Relaxed surfaces of SiMn5O12 (Cmmm)

Miller indices refer to the conventional cell with roughly a = 18.5 Å, b = 6.2 Å, c = 2.8 Å. A slab's termination, or an adsorbate's site, needn't be the most stable one. Unless it was free, the lattice is the bulk crystal's, which may come from another functional.

A (100) slab (10 Mn, 24 O and 2 Si atoms, net moment 5.7 μB), relaxed in r2SCAN+U:
36
Lattice="2.8399 0 0 0 6.1737 0 0 0 32.0114" pbc="T T F"
O 0 0 7.141
O 1.42 1.908 8.153
O 1.42 4.266 8.153
Mn 1.42 0 8.278
Mn 0 3.087 8.384
O 0 0 9.603
O 0 3.087 10.193
Si 0 0 11.336
O 1.42 1.151 11.396
Mn 1.42 3.087 11.422
O 1.42 5.023 11.396
O 0 3.087 12.606
O 0 0 13.168
Mn 1.42 0 14.402
O 1.42 1.879 14.469
Mn 0 3.087 14.503
O 1.42 4.294 14.469
O 0 0 15.629
O 0 3.087 16.383
Mn 0 0 17.508
O 1.42 1.207 17.542
O 1.42 4.966 17.542
Mn 1.42 3.087 17.61
O 0 3.087 18.843
O 0 0 19.406
Mn 1.42 0 20.589
O 1.42 1.936 20.615
O 1.42 4.237 20.615
Si 0 3.087 20.676
O 0 0 21.819
O 0 3.087 22.408
Mn 0 0 23.627
Mn 1.42 3.087 23.733
O 1.42 1.179 23.858
O 1.42 4.995 23.858
O 0 3.087 24.87

A (010) slab (20 Mn, 48 O and 4 Si atoms, net moment 12.3 μB), relaxed in r2SCAN+U:
72
Lattice="2.8399 0 0 0 18.4687 0 0 0 25.9581" pbc="T T F"
O 1.42 6.153 7.092
O 1.42 12.316 7.092
O 1.42 0 7.254
O 0 4.198 8.119
O 0 14.271 8.119
Si 0 0 8.249
O 0 1.807 8.242
Mn 0 6.132 8.221
O 0 8.055 8.219
O 0 10.413 8.219
Mn 0 12.336 8.221
O 0 16.662 8.242
Mn 1.42 3.024 8.417
Mn 1.42 15.444 8.417
Mn 1.42 9.234 8.473
O 1.42 0 9.512
O 1.42 6.133 9.524
O 1.42 12.335 9.524
O 1.42 3.108 10.222
O 1.42 15.361 10.222
O 1.42 9.234 10.288
Mn 1.42 0 11.378
O 0 1.217 11.428
O 0 4.986 11.432
Mn 1.42 6.204 11.35
O 0 7.458 11.4
O 0 11.011 11.4
Mn 1.42 12.265 11.35
O 0 13.483 11.432
O 0 17.252 11.428
Mn 0 3.095 11.47
Si 0 9.234 11.488
Mn 0 15.374 11.47
O 1.42 9.234 12.555
O 1.42 3.074 12.65
O 1.42 15.394 12.65
O 1.42 6.16 13.308
O 1.42 12.309 13.308
O 1.42 0 13.403
Si 0 0 14.47
O 0 4.249 14.526
Mn 0 6.14 14.488
O 0 8.017 14.53
O 0 10.451 14.53
Mn 0 12.329 14.488
O 0 14.22 14.526
O 0 1.777 14.558
Mn 1.42 3.031 14.608
Mn 1.42 9.234 14.581
Mn 1.42 15.438 14.608
O 0 16.692 14.558
O 1.42 0 15.67
O 1.42 6.126 15.736
O 1.42 12.342 15.736
O 1.42 3.101 16.434
O 1.42 9.234 16.446
O 1.42 15.368 16.434
Mn 1.42 0 17.485
Mn 1.42 6.21 17.541
Mn 1.42 12.259 17.541
O 0 1.179 17.74
Mn 0 3.102 17.737
O 0 7.427 17.716
Si 0 9.234 17.709
O 0 11.041 17.716
Mn 0 15.367 17.737
O 0 17.29 17.74
O 0 5.037 17.839
O 0 13.432 17.839
O 1.42 9.234 18.704
O 1.42 3.082 18.866
O 1.42 15.387 18.866

A (110) slab (20 Mn, 48 O and 4 Si atoms, net moment 15.3 μB), relaxed in r2SCAN+U:
72
Lattice="5.6798 0 0 0 9.7366 0 0 0 25.9904" pbc="T T F"
O 2.84 7.814 7.374
O 0 8.089 7.604
O 1.416 3.46 7.943
O 4.263 3.46 7.943
Mn 1.469 6.841 8.044
Mn 4.211 6.841 8.044
O 2.84 5.588 8.127
O 0 5.653 8.154
O 1.388 0.589 8.27
O 4.292 0.589 8.27
Si 0 9.542 8.324
Mn 0 3.931 8.983
Mn 2.84 3.92 8.983
O 0 2.237 9.843
O 2.84 2.239 9.822
O 1.432 7.367 9.896
O 4.248 7.367 9.896
Mn 1.457 1.085 10.072
Mn 4.222 1.085 10.072
O 0 9.497 10.114
O 1.424 4.44 10.161
O 4.256 4.44 10.161
O 2.84 9.604 10.403
Mn 0 7.736 11.049
Mn 2.84 7.834 11.057
O 0 6.023 11.72
O 2.84 6.037 11.711
O 1.411 1.533 11.948
O 4.268 1.533 11.948
Mn 1.43 4.832 11.981
Mn 4.25 4.832 11.981
O 1.395 8.276 12.153
O 4.285 8.276 12.153
O 0 3.646 12.348
O 2.84 3.629 12.327
Si 2.84 1.941 13
Si 0 1.973 12.99
O 2.84 0.268 13.643
O 0 0.285 13.664
O 1.445 5.375 13.838
O 4.235 5.375 13.838
O 1.428 2.382 14.043
O 4.251 2.382 14.043
Mn 1.41 8.819 14.009
Mn 4.27 8.819 14.009
O 0 7.614 14.279
O 2.84 7.628 14.27
Mn 0 5.817 14.933
Mn 2.84 5.915 14.941
O 0 4.048 15.587
O 1.416 9.212 15.83
O 4.263 9.212 15.83
Mn 1.382 2.83 15.918
Mn 4.297 2.83 15.918
O 2.84 4.154 15.876
O 2.84 1.677 16.148
O 1.408 6.284 16.095
O 4.272 6.284 16.095
O 0 1.675 16.168
Mn 0 9.731 17.007
Mn 2.84 9.72 17.007
O 1.452 3.325 17.721
O 4.228 3.325 17.721
Si 2.84 4.11 17.666
O 2.84 7.998 17.837
Mn 1.371 6.81 17.946
Mn 4.309 6.81 17.946
O 0 8.063 17.863
O 1.423 0.455 18.047
O 4.256 0.455 18.047
O 2.84 5.562 18.387
O 0 5.837 18.617

A (310) slab (15 Mn, 36 O and 3 Si atoms, net moment 9 μB), relaxed in r2SCAN+U with the first 21 atoms held:
54
Lattice="2.8399 0 0 0 13.0778 0 0 0 26.9448" pbc="T T F"
O 1.42 0.832 11.085
O 1.42 9.549 11.086
O 0 3.071 11.499
O 0 7.373 11.556
O 0 11.706 11.583
Mn 1.42 2.194 12.378
Mn 1.42 6.52 12.412
Mn 1.42 10.846 12.445
O 0 1.335 13.24
O 0 5.668 13.267
O 0 9.97 13.324
O 1.42 3.492 13.737
O 1.42 12.209 13.739
O 1.42 7.899 13.786
Mn 0 4.339 14.599
Si 0 8.706 14.591
Mn 0 13.074 14.583
O 1.42 0.843 15.446
O 1.42 5.204 15.444
O 1.42 9.514 15.397
O 0 7.443 15.859
O 0 11.574 7.106
O 0 2.946 7.216
O 0 7.06 7.156
Mn 1.42 10.948 8.045
Mn 1.42 2.288 8.134
Mn 1.42 6.488 8.126
O 0 1.221 8.846
O 0 9.916 8.799
O 0 5.497 8.96
O 1.42 7.806 9.372
O 1.42 12.161 9.387
O 1.42 3.503 9.492
Mn 0 8.712 10.206
Mn 0 13.063 10.223
Si 0 4.366 10.268
O 1.42 5.141 11.06
O 0.099 11.745 15.945
O 2.75 3.028 15.986
Mn 1.316 2.177 16.82
Mn 1.422 6.59 16.753
Mn 1.557 10.86 16.788
O 2.833 5.653 17.568
O 0.114 9.89 17.553
O 2.667 1.253 17.703
O 1.34 3.388 18.233
O 1.458 7.729 18.193
O 1.711 11.961 18.241
Mn 2.773 4.473 18.931
Si 2.343 0.176 18.961
Mn 0.046 8.765 18.955
O 0.912 0.492 19.798
O 1.355 5.111 19.862
O 1.47 9.371 19.9
